Relaxed crystal structures

YZrN2 (Fd-3m), relaxed in r2SCAN:
{"group": "Fd-3m", "origin": 2, "cell": {"a": 9.441}, "sites": [["Y", "16c", 0, 0, 0], ["Zr", "16d", 0.5, 0.5, 0.5], ["N", "32e", 0.2563, 0.2563, 0.2563]]}

LaZrN2 (Fd-3m), relaxed in r2SCAN:
{"group": "Fd-3m", "origin": 2, "cell": {"a": 9.799}, "sites": [["La", "16c", 0, 0, 0], ["Zr", "16d", 0.5, 0.5, 0.5], ["N", "32e", 0.2641, 0.2641, 0.2641]]}

CaZr2N3 (C2/m), relaxed in r2SCAN:
{"group": "C2/m", "cell": {"a": 5.703, "b": 9.864, "c": 5.74, "beta": 109.35}, "sites": [["Ca", "4g", 0, 0.1665, 0], ["Zr", "2b", 0, 0.5, 0], ["Zr", "2c", 0, 0, 0.5], ["Zr", "4h", 0, 0.6669, 0.5], ["N", "4i", 0.2716, 0, 0.2684], ["N", "8j", 0.2479, 0.3412, 0.2669]]}

MgZr2N3 (C2/c), relaxed in r2SCAN:
{"group": "C2/c", "cell": {"a": 5.558, "b": 9.572, "c": 5.548, "beta": 109.7}, "sites": [["Mg", "4e", 0, 0.081, 0.25], ["Zr", "4e", 0, 0.4169, 0.25], ["Zr", "4e", 0, 0.7533, 0.25], ["N", "4d", 0.25, 0.25, 0.5], ["N", "8f", 0.2485, 0.5837, 0.4983]]}

Ca3Zr4TaN8 (R-3m), relaxed in r2SCAN:
{"group": "R-3m", "cell": {"a": 6.516, "c": 16.335}, "sites": [["Ta", "3a", 0, 0, 0], ["Ca", "9d", 0.5, 0, 0.5], ["Zr", "9e", 0.5, 0, 0], ["Zr", "3b", 0, 0, 0.5], ["N", "6c", 0, 0, 0.262], ["N", "18h", 0.5001, 0.4999, 0.2573]]}

Mg3Zr4NbN8 (R-3m), relaxed in r2SCAN:
{"group": "R-3m", "cell": {"a": 6.344, "c": 15.563}, "sites": [["Nb", "3a", 0, 0, 0], ["Mg", "9d", 0.5, 0, 0.5], ["Zr", "9e", 0.5, 0, 0], ["Zr", "3b", 0, 0, 0.5], ["N", "6c", 0, 0, 0.2535], ["N", "18h", 0.5024, 0.4976, 0.2505]]}

Mg2HfZr3N6 (C2/m), relaxed in r2SCAN:
{"group": "C2/m", "cell": {"a": 5.532, "b": 9.58, "c": 5.526, "beta": 109.4}, "sites": [["Mg", "4g", 0, 0.1662, 0], ["Hf", "2b", 0, 0.5, 0], ["Zr", "2c", 0, 0, 0.5], ["Zr", "4h", 0, 0.6698, 0.5], ["N", "4i", 0.2547, 0, 0.2508], ["N", "8j", 0.2473, 0.3353, 0.248]]}

Mg2HfZr3N6 (C2), relaxed in r2SCAN:
{"group": "C2", "cell": {"a": 5.536, "b": 9.588, "c": 5.527, "beta": 109.51}, "sites": [["Mg", "2a", 0, 0.1662, 0], ["Mg", "2a", 0, 0.8332, 0], ["Zr", "2a", 0, 0.4996, 0], ["Zr", "2b", 0, -0.0001, 0.5], ["Hf", "2b", 0, 0.6696, 0.5], ["Zr", "2b", 0, 0.3299, 0.5], ["N", "4c", 0.2541, 0.0016, 0.2543], ["N", "4c", 0.2514, 0.3316, 0.2515], ["N", "4c", 0.2462, 0.6664, 0.2526]]}

Mg2HfZr3N6 (C2), relaxed in PBEsol:
{"group": "C2", "cell": {"a": 5.509, "b": 9.532, "c": 5.502, "beta": 109.51}, "sites": [["Mg", "2a", 0, 0.1662, 0], ["Mg", "2a", 0, 0.8335, 0], ["Zr", "2a", 0, 0.4996, 0], ["Zr", "2b", 0, 0, 0.5], ["Hf", "2b", 0, 0.6696, 0.5], ["Zr", "2b", 0, 0.3299, 0.5], ["N", "4c", 0.2544, 0.0014, 0.2545], ["N", "4c", 0.2508, 0.3322, 0.2519], ["N", "4c", 0.2462, 0.6661, 0.2526]]}

MgZr2N3 (C2/c), relaxed in PBEsol:
{"group": "C2/c", "cell": {"a": 5.526, "b": 9.521, "c": 5.516, "beta": 109.66}, "sites": [["Mg", "4e", 0, 0.0811, 0.25], ["Zr", "4e", 0, 0.4169, 0.25], ["Zr", "4e", 0, 0.7529, 0.25], ["N", "4d", 0.25, 0.25, 0.5], ["N", "8f", 0.248, 0.5838, 0.4983]]}

MgZr2N3 (Cmmm), relaxed in r2SCAN:
{"group": "Cmmm", "cell": {"a": 13.607, "b": 4.529, "c": 4.503}, "sites": [["Mg", "4g", 0.3296, 0, 0], ["Zr", "2a", 0, 0, 0], ["Zr", "2c", 0.5, 0, 0.5], ["Zr", "4h", 0.1683, 0, 0.5], ["N", "2b", 0.5, 0, 0], ["N", "2d", 0, 0, 0.5], ["N", "4g", 0.1655, 0, 0], ["N", "4h", 0.3332, 0, 0.5]]}

MgZr2N3 (I41/amd), relaxed in r2SCAN:
{"group": "I4_1/amd", "origin": 1, "cell": {"a": 4.516, "c": 27.219}, "sites": [["Mg", "8e", 0, 0, 0.0852], ["Zr", "8e", 0, 0, 0.2499], ["Zr", "8e", 0, 0, 0.4158], ["N", "4a", 0, 0, 0], ["N", "4b", 0, 0, 0.5], ["N", "8e", 0, 0, 0.1673], ["N", "8e", 0, 0, 0.3334]]}
